Relaxed structures: P-3m1 CaCd2As2(0001) on P63mc CdSe(0001)B

4 cells of CaCd2As2(0001) on 4 of CdSe(0001)B, with [2-1-10] along [11-20]; the film is strained by −1.6% and −1.6% in the plane and +1.1% along its normal. The learned potential PET-MAD placed the film on the substrate, for up to three pairs of terminations. DFT then relaxed up to 6 Å on each side of the interface, with the rest of the substrate held and the rest of the film rigid, and the same atoms of each slab alone.

The interface (32 As, 16 Ca, 60 Cd and 28 Se atoms), relaxed in r2SCAN+rVV10:
136
Lattice="8.6569 0 0 4.3285 7.4971 0 0 0 67.2" pbc="T T F"
Se 6.383 1.331 6.571
Cd 6.482 1.27 8.974
Cd 2.161 1.371 10.466
Cd 4.221 4.948 10.473
Cd 8.777 4.93 10.463
Se 6.501 6.246 10.546
Se 4.492 2.409 10.597
Se 8.476 2.395 10.585
Se 10.818 6.468 10.58
Cd 4.355 2.484 13.277
Cd 8.631 2.483 13.272
Cd 6.494 6.247 13.258
Cd 10.822 6.278 13.27
Se 2.164 1.25 14.106
Se 6.493 1.25 14.106
Se 4.329 4.998 14.106
Se 8.657 4.998 14.106
Cd 2.164 1.25 16.759
Cd 6.493 1.25 16.759
Cd 4.329 4.998 16.759
Cd 8.657 4.998 16.759
Se 4.329 2.499 17.631
Se 8.657 2.499 17.631
Se 6.493 6.248 17.631
Se 10.821 6.248 17.631
Cd 4.329 2.499 20.283
Cd 8.657 2.499 20.283
Cd 6.493 6.248 20.283
Cd 10.821 6.248 20.283
Se 2.164 1.25 21.155
Se 6.493 1.25 21.155
Se 4.329 4.998 21.155
Se 8.657 4.998 21.155
Cd 2.164 1.25 23.808
Cd 6.493 1.25 23.808
Cd 4.329 4.998 23.808
Cd 8.657 4.998 23.808
Se 4.329 2.499 24.68
Se 8.657 2.499 24.68
Se 6.493 6.248 24.68
Se 10.821 6.248 24.68
Cd 10.742 6.257 27.325
Cd 4.339 2.405 27.366
Cd 8.5 2.544 27.378
Cd 6.547 6.226 27.367
Se 2.066 1.269 28.004
Se 4.313 4.971 28.019
Se 6.448 1.171 28.341
Se 8.673 5.016 28.338
Cd 1.708 1.483 30.624
Cd 4.868 4.648 30.554
Cd 6.204 0.666 31.129
Cd 8.956 5.47 31.116
Se 4.086 2.379 31.401
Se 8.204 2.706 31.351
Se 6.427 6.466 31.41
Cd 10.423 6.385 33.567
Cd 3.944 2.614 34.017
Cd 8.315 2.6 33.969
Cd 6.116 6.369 34.02
As 3.896 5.17 34.824
As 6.154 1.309 34.877
As 8.373 5.152 34.871
As 1.816 1.375 35.002
Ca 6.149 3.883 36.478
Ca 4.018 0.118 36.557
Ca 8.3 0.117 36.553
Ca 10.488 3.904 36.556
As 4 2.631 38.328
As 8.318 2.633 38.328
As 6.16 6.372 38.326
As 10.488 6.378 38.347
Cd 1.84 1.385 39.248
Cd 6.168 1.385 39.248
Cd 4.004 5.134 39.248
Cd 8.333 5.134 39.248
Cd 4.004 2.635 41.16
Cd 8.333 2.635 41.16
Cd 6.168 6.383 41.16
Cd 10.497 6.383 41.16
As 1.84 1.385 42.119
As 6.168 1.385 42.119
As 4.004 5.134 42.119
As 8.333 5.134 42.119
Ca 4.004 0.136 43.822
Ca 8.332 0.136 43.822
Ca 6.168 3.884 43.822
Ca 10.497 3.884 43.822
As 4.004 2.635 45.525
As 8.333 2.635 45.525
As 6.168 6.383 45.525
As 10.497 6.383 45.525
Cd 1.84 1.385 46.483
Cd 6.168 1.385 46.483
Cd 4.004 5.134 46.483
Cd 8.333 5.134 46.483
Cd 4.004 2.635 48.396
Cd 8.333 2.635 48.396
Cd 6.168 6.383 48.396
Cd 10.497 6.383 48.396
As 1.84 1.385 49.354
As 6.168 1.385 49.354
As 4.004 5.134 49.354
As 8.333 5.134 49.354
Ca 4.004 0.136 51.057
Ca 8.332 0.136 51.057
Ca 6.168 3.884 51.057
Ca 10.497 3.884 51.057
As 4.004 2.635 52.76
As 8.333 2.635 52.76
As 6.168 6.383 52.76
As 10.497 6.383 52.76
Cd 1.84 1.385 53.719
Cd 6.168 1.385 53.719
Cd 4.004 5.134 53.719
Cd 8.333 5.134 53.719
Cd 4.004 2.635 55.631
Cd 8.333 2.635 55.631
Cd 6.168 6.383 55.631
Cd 10.497 6.383 55.631
As 1.839 1.385 56.564
As 6.168 1.385 56.564
As 4.004 5.134 56.564
As 8.332 5.134 56.564
Ca 4.005 0.14 58.264
Ca 8.334 0.14 58.264
Ca 6.17 3.888 58.264
Ca 10.498 3.888 58.264
As 4 2.636 60.083
As 8.329 2.636 60.083
As 6.164 6.384 60.083
As 10.493 6.384 60.083
Cd 1.838 1.387 60.697
Cd 6.167 1.387 60.697
Cd 4.002 5.136 60.697
Cd 8.331 5.136 60.697

The strained slab of P-3m1 CaCd2As2(0001) alone (32 As, 16 Ca and 32 Cd atoms), relaxed in r2SCAN+rVV10:
80
Lattice="8.6569 0 0 4.3285 7.4971 0 0 0 40.32" pbc="T T F"
Cd 3.981 2.613 6.901
Cd 8.311 2.61 6.901
Cd 6.145 6.364 6.901
Cd 10.47 6.361 6.9
As 1.818 1.364 7.521
As 6.146 1.363 7.516
As 3.98 5.115 7.517
As 8.309 5.112 7.517
Ca 3.979 0.116 9.337
Ca 8.307 0.114 9.337
Ca 6.145 3.864 9.336
Ca 10.472 3.863 9.337
As 3.981 2.614 11.038
As 8.31 2.614 11.038
As 6.145 6.363 11.037
As 10.474 6.363 11.037
Cd 1.819 1.365 11.97
Cd 6.148 1.365 11.97
Cd 3.984 5.114 11.97
Cd 8.312 5.114 11.97
Cd 3.984 2.615 13.883
Cd 8.312 2.615 13.883
Cd 6.148 6.363 13.883
Cd 10.476 6.363 13.883
As 1.82 1.365 14.841
As 6.148 1.365 14.841
As 3.984 5.114 14.841
As 8.312 5.114 14.841
Ca 3.984 0.116 16.544
Ca 8.312 0.116 16.544
Ca 6.148 3.864 16.544
Ca 10.476 3.864 16.544
As 3.984 2.615 18.247
As 8.312 2.615 18.247
As 6.148 6.363 18.247
As 10.476 6.363 18.247
Cd 1.819 1.365 19.206
Cd 6.148 1.365 19.206
Cd 3.984 5.114 19.206
Cd 8.312 5.114 19.206
Cd 3.984 2.615 21.118
Cd 8.312 2.615 21.118
Cd 6.148 6.363 21.118
Cd 10.476 6.363 21.118
As 1.82 1.365 22.077
As 6.148 1.365 22.077
As 3.984 5.114 22.077
As 8.312 5.114 22.077
Ca 3.984 0.116 23.78
Ca 8.312 0.116 23.78
Ca 6.148 3.864 23.78
Ca 10.476 3.864 23.78
As 3.984 2.615 25.483
As 8.312 2.615 25.483
As 6.148 6.363 25.483
As 10.476 6.363 25.483
Cd 1.819 1.365 26.441
Cd 6.148 1.365 26.441
Cd 3.984 5.114 26.441
Cd 8.312 5.114 26.441
Cd 3.984 2.615 28.354
Cd 8.312 2.615 28.354
Cd 6.148 6.363 28.354
Cd 10.476 6.363 28.354
As 1.819 1.365 29.287
As 6.147 1.365 29.287
As 3.983 5.114 29.287
As 8.312 5.114 29.287
Ca 3.985 0.12 30.987
Ca 8.313 0.12 30.987
Ca 6.149 3.868 30.987
Ca 10.478 3.868 30.987
As 3.98 2.616 32.805
As 8.308 2.616 32.805
As 6.144 6.364 32.805
As 10.473 6.364 32.805
Cd 1.818 1.367 33.42
Cd 6.146 1.367 33.42
Cd 3.982 5.116 33.42
Cd 8.311 5.116 33.42
